Relaxed structures from a DFT study of these cases:
- Ge on Ga's site with added H near the interface of amorphous SiO2 on amorphous InGaZnO4 (model 2)
- Ge on Ga's site near the interface of amorphous SiO2 on amorphous InGaZnO4 (model 2)

They can include metastable forms and reference structures, such as a clean host or a free molecule. Learned potentials proposed many of the starting structures, and made any amorphous part.

A periodic cell (Ga19GeHIn20O150Si35Zn20, charge +2), relaxed in r2SCAN:
246
Lattice="11 0 0 0 11 0 0 0 26.7144" pbc="T T T"
In 10.993 9.034 0.042
In 8.4 5.775 0.065
Zn 9.025 1.17 0.221
O 6.99 1.454 0.181
O 3.54 9.053 0.156
O 7.256 3.948 0.544
Zn 10.748 3.519 0.601
O 6.718 6.895 0.741
Zn 5.867 0.142 0.906
O 6.781 9.466 0.905
O 9.733 10.55 0.983
Ga 2.548 10.51 1.083
Zn 2.671 7.563 1.222
O 9.747 7.818 1.296
Zn 2.383 2.553 1.693
O 3.949 6.234 1.695
O 4.222 0.072 1.787
O 9.579 2.424 1.833
O 1.451 9.173 1.814
O 1.041 4.085 2.017
O 1.608 0.855 2.135
O 9.084 5.339 2.1
In 8.494 9.233 2.236
Zn 10.722 6.552 2.319
Zn 10.568 0.718 2.418
In 7.904 3.457 2.577
In 5.721 6.663 2.573
O 3.486 3.295 3.04
O 1.474 6.827 2.981
In 2.821 5.232 3.168
O 6.616 2.045 3.407
O 7.46 7.664 3.445
Ga 4.561 10.281 3.448
O 8.96 10.817 3.54
Ga 1.633 8.591 3.624
O 6.761 5.087 3.653
O 3.542 8.763 3.706
In 0.046 3.58 3.759
Ga 8.495 6.015 3.817
O 6.356 10.219 3.779
Zn 4.824 2.399 4.039
Zn 1.92 0.788 4.152
O 0.212 1.642 4.327
Ga 7.402 0.675 4.377
O 9.158 4.069 4.423
O 4.429 6.247 4.415
O 3.825 0.635 4.49
O 10.044 6.771 4.454
O 0.931 10.005 4.623
Zn 10.106 0.109 5.148
O 1.53 4.625 5.121
Zn 6.878 8.7 5.092
Ga 5.737 5.169 5.32
Ga 3.724 7.714 5.431
O 1.807 7.788 5.576
O 8.609 1.323 5.67
O 4.598 3.647 5.666
O 5.007 9.03 5.968
In 0.263 6.322 6.083
O 6.65 6.769 6.119
O 8.265 9.578 6.137
Ga 2.776 3.645 6.16
O 6.118 0.995 6.286
In 9.016 3.228 6.408
O 7.051 4.264 6.43
In 4.267 0.077 6.495
O 2.473 1.824 6.493
Ga 1.104 9.466 6.466
O 10.984 10.946 6.934
O 3.993 6.673 7.026
O 9.569 5.283 7.145
Zn 6.08 2.744 7.201
Zn 7.791 0.36 7.271
Ga 7.776 5.839 7.263
O 2.679 9.918 7.328
Ga 0.878 1.448 7.431
O 10.829 2.95 7.493
Zn 5.559 7.789 7.471
O 10.87 8.318 7.461
Ga 9.059 8.849 7.582
O 2.824 4.126 7.956
O 7.931 2.265 8.16
O 1.068 6.1 8.171
Ga 2.967 5.978 8.341
O 8.237 7.376 8.358
O 4.444 0.683 8.617
Zn 10.999 4.511 8.622
Zn 3.288 2.377 8.706
O 8.344 10.105 8.808
O 1.642 1.383 9.135
O 5.341 3.201 9.082
O 7.133 5.286 9.055
O 5.404 8.754 9.055
Ga 0.654 7.796 9.22
In 3.542 9.732 9.209
O 2.592 7.692 9.573
Ga 8.615 2.676 9.791
O 4.277 5.785 9.773
Ga 8.746 6.182 9.808
Ge 5.693 4.738 9.881
O 9.461 4.379 10.135
O 0.472 9.541 10.052
Zn 9.79 10.532 10.055
O 9.927 1.466 10.201
In 5.521 1.359 10.275
O 10.35 7.037 10.263
In 7.028 8.935 10.299
Ga 0.632 1.979 10.516
O 1.035 3.8 10.798
O 3.664 2.423 10.981
O 7.366 2.14 11.095
O 3.431 10.589 11.097
Ga 3.685 7.099 11.152
O 7.862 7.09 11.165
O 6.074 10.62 11.273
H 3.213 1.635 11.356
O 5.961 4.71 11.62
O 8.695 9.708 11.563
Ga 2.667 3.907 11.674
In 1.516 10.079 11.759
Zn 10.557 4.686 11.891
O 5.293 7.871 11.874
O 1.022 1.142 12.095
O 3.08 5.626 12.191
In 9.65 7.929 12.259
O 2.686 8.232 12.311
In 7.53 0.299 12.557
Zn 6.999 3.369 12.655
In 6.688 6.427 12.783
In 4.352 9.638 12.802
O 10.783 6.289 12.857
Zn 1.427 7.078 13.252
O 0.298 9.052 13.324
O 2.555 3.402 13.418
O 6.141 1.9 13.476
O 8.064 4.764 13.481
O 10.314 3.495 13.584
O 9.015 0.757 13.799
O 8.173 7.575 13.828
O 2.449 10.466 13.807
In 0.882 2.108 13.919
O 5.687 10.53 14.113
In 3.436 5.052 14.292
O 5.269 6.188 14.372
Si 1.139 9.854 14.508
Si 9.156 4.142 14.561
Si 5.606 1.038 14.754
O 0.166 0.081 14.983
Si 9.515 0.017 15.123
O 2.156 6.496 15.087
O 4.127 1.501 15.223
O 8.915 9.543 15.287
O 8.272 3.063 15.386
Si 8.161 8.128 15.354
O 4.02 8.223 15.548
O 1.629 2.486 15.731
O 9.818 5.069 15.725
Si 5.29 7.215 15.676
O 6.585 8.136 15.756
O 1.43 8.907 15.769
O 6.598 1.189 16.032
O 3.878 3.959 16.147
Si 2.529 7.765 16.064
Si 3.15 2.392 16.15
O 9.192 0.839 16.458
Si 7.985 1.908 16.482
O 8.883 7.294 16.508
O 5.07 6.204 16.914
Si 9.382 5.873 17.081
Si 4.639 4.734 17.432
O 2.598 7.527 17.634
O 3.159 1.926 17.675
O 5.91 3.889 17.861
O 8.194 5.115 17.872
O 7.997 2.473 17.983
O 10.548 6.167 18.154
O 0.744 0.771 18.412
Si 7.397 3.868 18.519
O 3.614 4.84 18.641
Si 2.01 1.759 18.804
Si 2.586 7.921 19.215
O 1.395 3.18 19.257
O 9.859 9.771 19.261
O 3.001 9.455 19.475
Si 10.851 0.043 19.576
Si 10.851 6.547 19.716
O 1.126 7.531 19.753
O 2.888 1.079 19.983
O 3.647 7.034 20.027
O 7.385 3.891 20.123
Si 3.789 5.441 20.154
O 9.926 1.132 20.362
O 9.684 7.422 20.437
O 0.124 5.146 20.5
Si 2.557 10.602 20.546
Si 9.282 8.985 20.611
O 0.96 10.495 20.636
Si 1.252 3.984 20.659
O 5.256 5.213 20.707
O 2.651 4.724 21.033
O 7.691 9.045 20.97
Si 6.499 4.451 21.369
Si 9.389 0.587 21.803
O 0.974 2.863 21.789
O 9.816 9.974 21.843
O 7.767 0.538 21.901
O 3.182 10.487 22.001
O 7.337 5.49 22.244
Si 7.232 10.013 22.223
O 5.892 3.246 22.255
O 5.641 9.879 22.318
O 10.035 1.51 22.958
Si 4.401 10.618 23.028
Si 0.456 2.263 23.186
O 4.879 1.111 23.397
O 9.608 4.979 23.407
O 8.822 7.402 23.371
Si 8.254 5.882 23.513
Si 5.32 2.637 23.617
O 7.827 9.728 23.717
O 1.386 1.221 24.035
O 3.968 3.379 24.19
O 0.47 3.478 24.242
O 0.929 6.012 24.289
Si 8.868 8.67 24.377
O 3.899 9.93 24.394
Si 10.771 4.894 24.497
O 6.467 2.82 24.766
O 3.201 7.359 24.815
O 10.304 9.187 24.833
O 7.54 5.636 24.915
Si 2.046 6.377 25.398
Si 4.002 8.661 25.371
O 5.58 8.303 25.45
Si 1.211 1.27 25.656
Si 3.472 3.535 25.715
O 8.17 8.179 25.797
O 2.748 4.963 25.925
O 10.233 4.911 26.056
O 10.796 1.834 26.22
O 2.392 2.364 26.265
O 1.531 10.806 26.262
Si 6.372 2.912 26.381
Si 6.739 8.237 26.537
O 1.295 7.145 26.613
O 4.765 3.19 26.686

A periodic cell (Ga19GeHIn20O150Si35Zn20, charge +2), relaxed in r2SCAN:
246
Lattice="11 0 0 0 11 0 0 0 26.7144" pbc="T T T"
In 0.016 9.039 0.035
In 8.415 5.784 0.061
Zn 9.041 1.172 0.22
O 7.005 1.457 0.178
O 3.555 9.056 0.156
O 7.272 3.955 0.536
Zn 10.76 3.524 0.598
O 6.731 6.903 0.736
Zn 5.885 0.148 0.91
O 6.804 9.474 0.9
O 9.758 10.552 0.974
Ga 2.567 10.517 1.088
Zn 2.688 7.566 1.222
O 9.769 7.817 1.283
Zn 2.396 2.561 1.696
O 3.968 6.24 1.699
O 4.243 0.07 1.79
O 9.589 2.425 1.821
O 1.47 9.177 1.813
O 1.054 4.092 2.013
O 1.633 0.86 2.141
O 9.101 5.346 2.092
In 8.52 9.23 2.225
Zn 10.745 6.553 2.31
Zn 10.594 0.724 2.412
In 7.923 3.467 2.569
In 5.74 6.677 2.572
O 3.501 3.303 3.041
O 1.496 6.832 2.979
In 2.845 5.242 3.18
O 6.635 2.049 3.39
O 7.481 7.672 3.442
Ga 4.579 10.29 3.458
O 8.986 10.818 3.521
O 6.779 5.097 3.645
Ga 1.654 8.598 3.623
O 3.563 8.77 3.714
In 0.071 3.587 3.762
Ga 8.517 6.023 3.81
O 6.376 10.223 3.781
Zn 4.845 2.402 4.031
Zn 1.938 0.807 4.178
Ga 7.437 0.675 4.339
O 0.212 1.641 4.307
O 9.18 4.077 4.412
O 4.45 6.262 4.421
O 10.067 6.776 4.446
O 3.853 0.646 4.491
O 0.953 10.011 4.623
Zn 10.115 0.107 5.145
O 1.555 4.625 5.126
Zn 6.892 8.71 5.096
Ga 5.759 5.181 5.312
Ga 3.745 7.73 5.441
O 8.611 1.332 5.649
O 1.827 7.788 5.574
O 4.619 3.655 5.66
O 5.023 9.046 5.991
In 0.289 6.327 6.077
O 6.666 6.788 6.117
O 8.301 9.593 6.108
Ga 2.795 3.613 6.16
O 6.116 1.011 6.32
O 2.455 1.794 6.431
In 9.044 3.234 6.395
O 7.088 4.29 6.409
In 4.255 0.123 6.522
Ga 1.122 9.47 6.461
O 10.988 10.943 6.931
O 4.001 6.679 7.037
O 9.605 5.298 7.129
Zn 6.103 2.775 7.165
Ga 7.81 5.861 7.248
Zn 7.798 0.387 7.257
O 2.691 9.914 7.329
Ga 0.894 1.442 7.434
O 10.864 2.96 7.469
Zn 5.575 7.789 7.479
O 10.901 8.315 7.456
Ga 9.099 8.871 7.552
O 2.825 4.096 7.95
O 7.981 2.291 8.146
O 1.101 6.111 8.214
Ga 2.988 5.939 8.332
O 8.275 7.404 8.334
Zn 0.01 4.513 8.61
O 4.431 0.657 8.676
O 8.376 10.129 8.774
Zn 3.275 2.417 8.866
O 5.411 3.259 8.996
O 7.143 5.344 9.043
O 1.646 1.331 9.131
O 5.402 8.692 9.104
Ga 0.668 7.808 9.226
In 3.578 9.723 9.202
O 2.603 7.762 9.628
Ga 8.662 2.709 9.777
O 4.265 5.799 9.775
Ga 8.746 6.222 9.805
Ge 5.702 4.769 9.855
O 0.483 9.566 10.033
Zn 9.805 10.569 10.034
O 9.495 4.421 10.106
O 9.96 1.49 10.187
In 7.071 9.024 10.242
In 5.561 1.499 10.27
O 10.343 7.086 10.278
Ga 0.684 1.929 10.547
O 3.714 2.426 10.866
O 1.068 3.734 10.858
O 7.424 2.214 11.1
O 7.817 7.14 11.141
H 3.357 0.515 11.213
Ga 3.638 7.072 11.183
O 3.372 10.529 11.217
O 6.109 10.703 11.154
O 8.717 9.735 11.547
O 5.968 4.732 11.595
Ga 2.778 3.774 11.657
In 1.391 9.983 11.825
Zn 10.6 4.65 11.872
O 5.182 7.869 12.003
O 0.947 1.037 12.133
O 3.034 5.574 12.189
In 9.598 7.919 12.261
O 2.581 8.189 12.354
In 7.507 0.323 12.513
Zn 7.005 3.393 12.656
In 6.66 6.437 12.761
O 10.703 6.254 12.861
In 4.206 9.432 13.151
Zn 1.364 6.966 13.27
O 2.582 3.337 13.426
O 0.206 9.011 13.387
O 6.123 1.915 13.453
O 8.055 4.787 13.486
O 10.302 3.483 13.586
O 8.959 0.744 13.81
O 8.121 7.596 13.822
In 0.874 2.098 13.907
O 2.377 10.389 13.891
O 5.646 10.545 14.1
In 3.424 5.005 14.27
O 5.262 6.132 14.374
Si 9.149 4.152 14.554
Si 1.042 9.802 14.575
Si 5.579 1.06 14.729
O 0.105 0.05 15.03
Si 9.452 0.017 15.139
O 2.129 6.434 15.104
O 4.093 1.496 15.207
O 8.844 9.549 15.321
O 8.256 3.083 15.388
Si 8.106 8.13 15.353
O 3.969 8.194 15.435
O 1.595 2.462 15.734
O 9.817 5.079 15.719
Si 5.255 7.178 15.65
O 6.523 8.132 15.743
O 1.355 8.832 15.812
O 6.559 1.22 16.014
Si 3.121 2.381 16.144
Si 2.492 7.718 16.056
O 3.846 3.949 16.155
O 9.142 0.849 16.469
Si 7.947 1.928 16.476
O 8.824 7.282 16.497
O 5 6.214 16.908
Si 9.363 5.876 17.07
Si 4.599 4.734 17.435
O 2.663 7.536 17.622
O 3.147 1.916 17.669
O 5.889 3.921 17.861
O 8.187 5.114 17.871
O 7.953 2.479 17.982
O 10.533 6.189 18.134
O 0.739 0.77 18.413
Si 7.375 3.88 18.519
O 3.59 4.845 18.655
Si 2.004 1.758 18.804
Si 2.601 7.927 19.207
O 1.394 3.182 19.255
O 9.854 9.775 19.262
O 3.011 9.461 19.467
Si 10.85 0.042 19.578
Si 10.851 6.556 19.696
O 1.129 7.537 19.706
O 2.883 1.082 19.985
O 3.642 7.038 20.04
O 7.374 3.902 20.122
Si 3.779 5.444 20.168
O 9.933 1.135 20.368
O 9.695 7.428 20.436
O 0.125 5.154 20.476
Si 2.56 10.602 20.543
Si 9.284 8.989 20.614
O 0.963 10.485 20.63
Si 1.245 3.988 20.655
O 5.247 5.217 20.716
O 2.64 4.728 21.045
O 7.694 9.046 20.975
Si 6.497 4.459 21.373
Si 9.393 0.589 21.809
O 0.961 2.868 21.784
O 9.821 9.976 21.844
O 7.771 0.54 21.902
O 3.188 10.482 21.996
O 7.343 5.497 22.241
Si 7.237 10.015 22.228
O 5.898 3.25 22.256
O 5.647 9.88 22.322
O 10.039 1.509 22.966
Si 4.405 10.62 23.027
Si 0.459 2.267 23.188
O 4.879 1.116 23.388
O 9.623 4.99 23.401
O 8.83 7.411 23.363
Si 8.265 5.889 23.508
Si 5.327 2.638 23.617
O 7.838 9.734 23.72
O 1.397 1.227 24.032
O 3.978 3.384 24.19
O 0.478 3.484 24.239
O 0.946 6.016 24.285
Si 8.882 8.675 24.374
O 3.903 9.936 24.394
Si 10.784 4.902 24.493
O 6.477 2.817 24.763
O 3.219 7.363 24.813
O 10.32 9.188 24.825
O 7.553 5.64 24.91
Si 2.063 6.381 25.395
O 5.596 8.317 25.445
Si 4.016 8.667 25.371
Si 1.228 1.275 25.655
Si 3.486 3.54 25.717
O 8.185 8.181 25.792
O 2.764 4.969 25.926
O 10.247 4.919 26.051
O 10.812 1.839 26.216
O 2.406 2.369 26.264
O 1.551 10.812 26.262
Si 6.387 2.915 26.379
Si 6.755 8.245 26.533
O 1.313 7.151 26.61
O 4.78 3.195 26.685

A periodic cell (Ga19GeHIn20O150Si35Zn20, charge +2), relaxed in HSE06:
246
Lattice="11 0 0 0 11 0 0 0 26.7144" pbc="T T T"
In 8.301 5.627 0.002
O 1.347 6.964 0.041
In 0.007 9.101 0.047
O 6.942 1.349 0.147
O 3.574 9.1 0.126
Zn 8.957 1.113 0.19
O 7.214 3.859 0.54
Zn 10.661 3.418 0.573
O 6.745 6.85 0.704
Zn 5.856 0.029 0.931
O 6.85 9.408 0.907
O 9.748 10.552 0.972
Ga 2.557 10.55 1.089
Zn 2.784 7.644 1.245
O 9.916 7.842 1.325
O 9.465 2.368 1.745
Zn 2.325 2.646 1.679
Zn 0.049 6.3 1.663
O 4.223 0.04 1.826
O 4.026 6.307 1.754
O 1.511 9.171 1.796
O 0.917 4.147 1.942
O 9.11 5.358 2.017
O 1.609 0.906 2.084
In 8.604 9.193 2.224
Zn 10.541 0.78 2.407
In 7.949 3.506 2.616
In 5.82 6.701 2.58
O 3.408 3.378 3.048
O 1.431 6.777 3.001
In 2.925 5.352 3.268
O 6.614 2.111 3.403
O 7.521 7.718 3.406
Ga 4.54 10.294 3.516
O 8.97 10.824 3.505
O 6.858 5.158 3.646
Ga 1.579 8.544 3.619
Ga 8.666 6.109 3.727
O 3.503 8.786 3.737
In 0.189 3.66 3.825
O 6.342 10.263 3.794
Zn 4.794 2.449 4.008
Zn 1.902 0.76 4.101
Ga 7.43 0.706 4.287
O 0.219 1.682 4.253
O 9.273 4.117 4.379
O 4.501 6.326 4.442
O 3.808 0.681 4.501
O 0.917 10.003 4.589
O 9.914 6.928 4.731
Zn 10.096 0.147 5.137
Zn 6.916 8.742 5.091
O 1.593 4.669 5.162
Ga 5.82 5.225 5.298
Ga 3.735 7.788 5.456
O 8.582 1.381 5.606
O 4.632 3.728 5.619
O 1.807 7.812 5.578
O 5.016 9.1 5.979
In 0.271 6.377 6.135
O 6.662 6.822 6.138
O 8.293 9.652 6.127
Ga 2.842 3.671 6.201
O 6.08 1.061 6.375
In 9.059 3.265 6.369
O 7.119 4.32 6.396
Ga 1.125 9.502 6.447
In 4.228 0.192 6.546
O 2.513 1.86 6.514
O 0.024 10.998 6.885
O 3.962 6.761 7.055
Zn 7.783 0.415 7.235
Zn 6.142 2.822 7.192
O 9.601 5.286 7.182
Ga 7.832 5.897 7.237
O 2.691 9.945 7.331
Ga 0.914 1.483 7.439
O 10.883 2.992 7.427
Zn 5.564 7.832 7.47
O 10.914 8.383 7.492
Ga 9.102 8.898 7.546
O 2.865 4.16 7.978
O 8.018 2.322 8.132
O 1.085 6.142 8.227
O 8.296 7.427 8.323
Ga 2.979 6.003 8.357
Zn 10.97 4.537 8.601
O 4.406 0.674 8.714
O 8.386 10.148 8.777
Zn 3.258 2.448 8.883
O 5.433 3.289 9.021
O 7.128 5.394 9.035
O 5.411 8.726 9.108
O 1.617 1.381 9.151
Ga 0.654 7.844 9.248
In 3.585 9.731 9.201
O 2.593 7.779 9.642
Ga 8.654 2.728 9.78
O 4.275 5.84 9.787
Ga 8.73 6.252 9.806
Ge 5.703 4.808 9.858
Zn 9.801 10.591 10.05
O 9.474 4.443 10.118
O 0.476 9.586 10.077
O 9.946 1.514 10.219
In 7.082 9.066 10.225
In 5.542 1.524 10.282
O 10.322 7.117 10.285
Ga 0.668 1.944 10.582
O 3.717 2.46 10.88
O 1.056 3.736 10.911
O 7.409 2.233 11.095
O 7.796 7.175 11.14
O 6.124 10.734 11.139
H 3.358 0.498 11.214
Ga 3.624 7.079 11.206
O 3.364 10.519 11.221
O 5.986 4.767 11.593
O 8.706 9.748 11.554
Ga 2.767 3.783 11.685
Zn 10.575 4.664 11.888
In 1.39 9.998 11.853
O 5.152 7.871 12.041
O 0.945 1.048 12.163
O 3.045 5.574 12.203
In 9.574 7.938 12.261
O 2.56 8.194 12.367
In 7.5 0.34 12.506
Zn 6.985 3.407 12.655
In 6.647 6.461 12.763
O 10.676 6.282 12.853
In 4.182 9.424 13.169
Zn 1.322 7.003 13.302
O 0.203 9.014 13.405
O 6.135 1.907 13.458
O 2.577 3.363 13.456
O 8.034 4.776 13.527
O 10.285 3.473 13.598
O 8.921 0.686 13.843
O 8.104 7.599 13.829
In 0.874 2.126 13.92
O 2.367 10.385 13.906
O 5.608 10.548 14.093
In 3.419 5.033 14.277
O 5.259 6.139 14.389
Si 9.133 4.13 14.572
Si 1.033 9.807 14.593
Si 5.57 1.055 14.723
O 0.092 0.046 15.044
O 2.122 6.449 15.105
O 4.097 1.524 15.197
Si 9.443 10.977 15.163
O 8.266 3.048 15.41
Si 8.098 8.104 15.368
O 3.966 8.193 15.448
O 8.885 9.493 15.366
O 1.597 2.452 15.744
O 9.819 5.045 15.732
Si 5.252 7.183 15.663
O 6.515 8.142 15.752
O 1.359 8.839 15.828
O 6.546 1.194 16.01
Si 3.124 2.395 16.14
Si 2.491 7.723 16.062
O 3.833 3.967 16.16
O 9.118 0.802 16.491
Si 7.933 1.887 16.481
O 8.771 7.218 16.506
O 4.999 6.22 16.918
Si 9.367 5.84 17.081
Si 4.608 4.736 17.432
O 2.661 7.515 17.622
O 3.164 1.922 17.661
O 5.91 3.926 17.817
O 8.237 5.056 17.916
O 7.925 2.428 17.989
O 10.548 6.195 18.117
O 0.763 0.768 18.406
Si 7.373 3.838 18.514
O 3.628 4.827 18.674
Si 2.026 1.752 18.795
Si 2.617 7.909 19.2
O 9.886 9.769 19.238
O 1.416 3.169 19.262
O 3.021 9.445 19.441
Si 10.874 0.037 19.563
Si 10.867 6.545 19.678
O 1.154 7.511 19.709
O 2.912 1.067 19.963
O 3.665 7.032 20.034
O 7.328 3.843 20.111
Si 3.789 5.44 20.18
O 9.945 1.124 20.344
O 9.72 7.426 20.414
O 0.124 5.14 20.452
Si 2.583 10.589 20.515
Si 1.249 3.986 20.65
Si 9.312 8.983 20.582
O 0.987 10.486 20.615
O 5.237 5.206 20.771
O 7.725 9.028 20.944
O 2.632 4.74 21.043
Si 6.493 4.422 21.372
Si 9.4 0.579 21.778
O 0.962 2.881 21.789
O 9.84 9.972 21.812
O 7.782 0.512 21.878
O 3.232 10.456 21.954
O 7.388 5.454 22.192
Si 7.275 9.982 22.206
O 5.911 3.218 22.269
O 5.688 9.822 22.305
O 10.028 1.509 22.933
Si 4.44 10.561 22.991
Si 0.446 2.258 23.175
O 8.838 7.382 23.343
O 4.921 1.048 23.377
O 9.644 4.983 23.405
Si 8.276 5.864 23.47
Si 5.339 2.575 23.61
O 7.886 9.709 23.696
O 1.369 1.2 24.009
O 3.972 3.291 24.172
O 0.463 3.456 24.248
O 3.909 9.851 24.331
O 0.959 5.98 24.366
Si 8.907 8.635 24.362
Si 10.783 4.877 24.512
O 6.466 2.766 24.77
O 7.519 5.601 24.842
O 10.348 9.125 24.827
O 3.2 7.322 24.905
Si 4.031 8.639 25.366
Si 2.09 6.291 25.473
O 5.607 8.29 25.458
Si 1.188 1.239 25.628
Si 3.48 3.442 25.694
O 8.204 8.14 25.771
O 2.821 4.889 25.93
O 10.211 4.891 26.059
O 10.761 1.774 26.17
O 2.358 2.329 26.239
O 1.53 10.784 26.247
Si 6.346 2.808 26.384
Si 6.787 8.204 26.523
O 4.743 3.071 26.678

A periodic cell (Ga19GeHIn20O150Si35Zn20, charge +2), relaxed in HSE06:
246
Lattice="11 0 0 0 11 0 0 0 26.7144" pbc="T T T"
In 8.349 5.678 0.019
In 0.009 9.036 0.036
O 6.953 1.403 0.145
O 3.559 9.067 0.121
Zn 9.007 1.148 0.179
O 7.233 3.893 0.533
Zn 10.725 3.501 0.605
O 6.746 6.862 0.73
Zn 5.851 0.07 0.867
O 6.808 9.422 0.904
O 9.744 10.549 0.956
Ga 2.56 10.521 1.068
Zn 2.705 7.581 1.204
O 9.819 7.856 1.335
Zn 2.366 2.589 1.691
O 3.989 6.269 1.714
O 4.229 0.044 1.794
O 9.521 2.393 1.769
O 1.488 9.178 1.804
O 0.997 4.091 2.033
O 1.62 0.871 2.107
O 9.065 5.339 2.058
In 8.536 9.226 2.216
Zn 10.762 6.507 2.269
Zn 10.566 0.748 2.377
In 7.92 3.456 2.576
In 5.761 6.671 2.571
O 3.48 3.331 3.031
O 1.505 6.826 2.974
In 2.87 5.27 3.181
O 6.62 2.071 3.413
O 7.479 7.677 3.437
Ga 4.558 10.299 3.473
O 8.973 10.812 3.514
Ga 1.644 8.591 3.614
O 6.784 5.106 3.655
O 3.542 8.784 3.731
In 0.101 3.612 3.824
Ga 8.517 6.025 3.778
O 6.351 10.239 3.799
Zn 4.815 2.42 4.044
Zn 1.911 0.761 4.111
Ga 7.435 0.679 4.31
O 0.218 1.651 4.288
O 9.178 4.043 4.39
O 4.45 6.276 4.42
O 10.076 6.721 4.428
O 3.815 0.652 4.506
O 0.935 10.001 4.613
Zn 10.113 0.135 5.137
O 1.548 4.643 5.142
Zn 6.882 8.716 5.096
Ga 5.754 5.191 5.318
Ga 3.727 7.736 5.439
O 8.581 1.321 5.647
O 1.804 7.803 5.577
O 4.6 3.689 5.651
O 5.006 9.052 5.978
In 0.272 6.349 6.08
O 6.645 6.775 6.134
O 8.272 9.581 6.146
Ga 2.799 3.678 6.188
O 6.079 1.023 6.362
In 8.997 3.226 6.379
O 7.059 4.274 6.43
In 4.253 0.102 6.52
O 2.494 1.864 6.541
Ga 1.116 9.485 6.465
O 0.012 10.976 6.908
O 3.968 6.707 7.037
O 9.567 5.294 7.1
Zn 6.094 2.77 7.237
Zn 7.765 0.359 7.253
Ga 7.781 5.846 7.263
O 2.686 9.93 7.347
Ga 0.878 1.479 7.436
O 10.816 2.969 7.441
Zn 5.543 7.803 7.477
O 10.877 8.352 7.47
Ga 9.062 8.857 7.59
O 2.843 4.161 7.974
O 7.954 2.284 8.154
O 1.05 6.117 8.165
O 8.256 7.372 8.347
Ga 2.954 6.01 8.358
Zn 10.936 4.541 8.566
O 4.417 0.693 8.663
Zn 3.268 2.389 8.717
O 8.344 10.104 8.812
O 1.608 1.43 9.149
O 5.342 3.225 9.112
O 7.119 5.312 9.056
O 5.406 8.766 9.07
Ga 0.64 7.815 9.232
In 3.551 9.735 9.228
O 2.574 7.694 9.587
Ga 8.612 2.69 9.793
O 4.282 5.816 9.781
Ga 8.726 6.207 9.82
Ge 5.687 4.767 9.89
O 9.454 4.4 10.117
O 0.461 9.553 10.079
Zn 9.777 10.547 10.071
O 9.916 1.484 10.223
In 5.517 1.382 10.283
O 10.325 7.067 10.268
In 7.024 8.97 10.3
Ga 0.619 1.983 10.555
O 1.028 3.785 10.871
O 3.662 2.415 11.018
O 7.357 2.16 11.092
O 3.411 10.555 11.12
Ga 3.663 7.092 11.179
O 7.832 7.118 11.167
O 6.077 10.646 11.259
H 3.214 1.62 11.371
O 5.974 4.737 11.621
O 8.676 9.716 11.572
Ga 2.662 3.887 11.72
In 1.501 10.072 11.781
Zn 10.55 4.692 11.904
O 5.258 7.876 11.91
O 1.011 1.133 12.128
O 3.102 5.601 12.207
In 9.62 7.941 12.266
O 2.652 8.215 12.326
In 7.508 0.305 12.563
Zn 6.981 3.378 12.66
O 10.747 6.308 12.848
In 6.668 6.445 12.791
In 4.316 9.62 12.823
Zn 1.38 7.096 13.292
O 0.282 9.05 13.343
O 6.145 1.892 13.482
O 2.547 3.415 13.467
O 8.046 4.758 13.514
O 10.296 3.482 13.597
O 8.976 0.708 13.826
O 8.147 7.583 13.835
O 2.433 10.447 13.822
In 0.874 2.122 13.939
O 5.652 10.532 14.1
In 3.43 5.07 14.309
O 5.263 6.192 14.389
Si 1.121 9.851 14.525
Si 9.14 4.124 14.577
Si 5.595 1.032 14.751
O 0.147 0.074 14.993
O 2.148 6.504 15.095
Si 9.5 10.987 15.144
O 4.126 1.516 15.221
O 8.933 9.505 15.326
O 8.271 3.036 15.402
Si 8.148 8.11 15.369
O 4.014 8.221 15.56
O 1.625 2.458 15.748
O 9.817 5.041 15.737
Si 5.282 7.215 15.692
O 6.574 8.138 15.774
O 1.422 8.906 15.783
O 6.586 1.165 16.028
Si 2.523 7.769 16.073
Si 3.148 2.394 16.155
O 3.86 3.966 16.157
O 9.17 0.808 16.475
Si 7.968 1.878 16.487
O 8.848 7.247 16.509
O 5.061 6.203 16.923
Si 9.379 5.845 17.088
Si 4.636 4.732 17.436
O 2.596 7.517 17.637
O 3.174 1.927 17.677
O 5.913 3.889 17.84
O 8.214 5.075 17.891
O 7.968 2.438 17.988
O 10.548 6.165 18.147
O 0.765 0.77 18.415
Si 7.388 3.841 18.515
O 3.631 4.837 18.657
Si 2.03 1.754 18.806
Si 2.591 7.914 19.212
O 9.883 9.771 19.247
O 1.417 3.173 19.264
O 3.004 9.447 19.458
Si 10.87 0.04 19.57
Si 10.858 6.541 19.706
O 1.135 7.518 19.748
O 2.909 1.066 19.977
O 3.653 7.036 20.028
O 7.358 3.863 20.115
Si 3.794 5.446 20.164
O 9.941 1.127 20.349
O 9.699 7.424 20.422
O 0.13 5.139 20.483
Si 2.572 10.591 20.532
Si 9.301 8.986 20.59
O 0.976 10.495 20.63
Si 1.26 3.986 20.656
O 5.254 5.223 20.727
O 7.712 9.046 20.946
O 2.65 4.735 21.036
Si 6.497 4.443 21.363
Si 9.406 0.582 21.787
O 0.98 2.872 21.789
O 9.831 9.972 21.822
O 7.788 0.53 21.891
O 3.207 10.457 21.98
O 7.363 5.477 22.21
Si 7.263 10.004 22.207
O 5.894 3.246 22.254
O 5.673 9.874 22.295
O 10.047 1.506 22.941
Si 4.427 10.601 22.999
Si 0.46 2.265 23.178
O 4.88 1.101 23.364
O 9.616 4.976 23.404
O 8.829 7.388 23.359
Si 8.261 5.872 23.487
Si 5.316 2.622 23.601
O 7.854 9.712 23.7
O 1.389 1.225 24.025
O 3.964 3.358 24.173
O 0.465 3.473 24.237
O 0.935 6.001 24.294
Si 8.884 8.65 24.367
O 3.944 9.908 24.365
Si 10.774 4.889 24.496
O 6.454 2.795 24.755
O 3.215 7.354 24.795
O 10.317 9.157 24.832
O 7.521 5.618 24.871
Si 4.025 8.648 25.349
Si 2.064 6.374 25.385
O 5.596 8.275 25.456
Si 1.212 1.277 25.644
Si 3.47 3.527 25.694
O 8.188 8.153 25.783
O 2.776 4.966 25.906
O 10.22 4.902 26.046
O 10.797 1.828 26.202
O 1.545 10.817 26.249
O 2.379 2.38 26.251
Si 6.348 2.863 26.368
Si 6.766 8.202 26.529
O 1.327 7.142 26.603
O 4.751 3.165 26.667
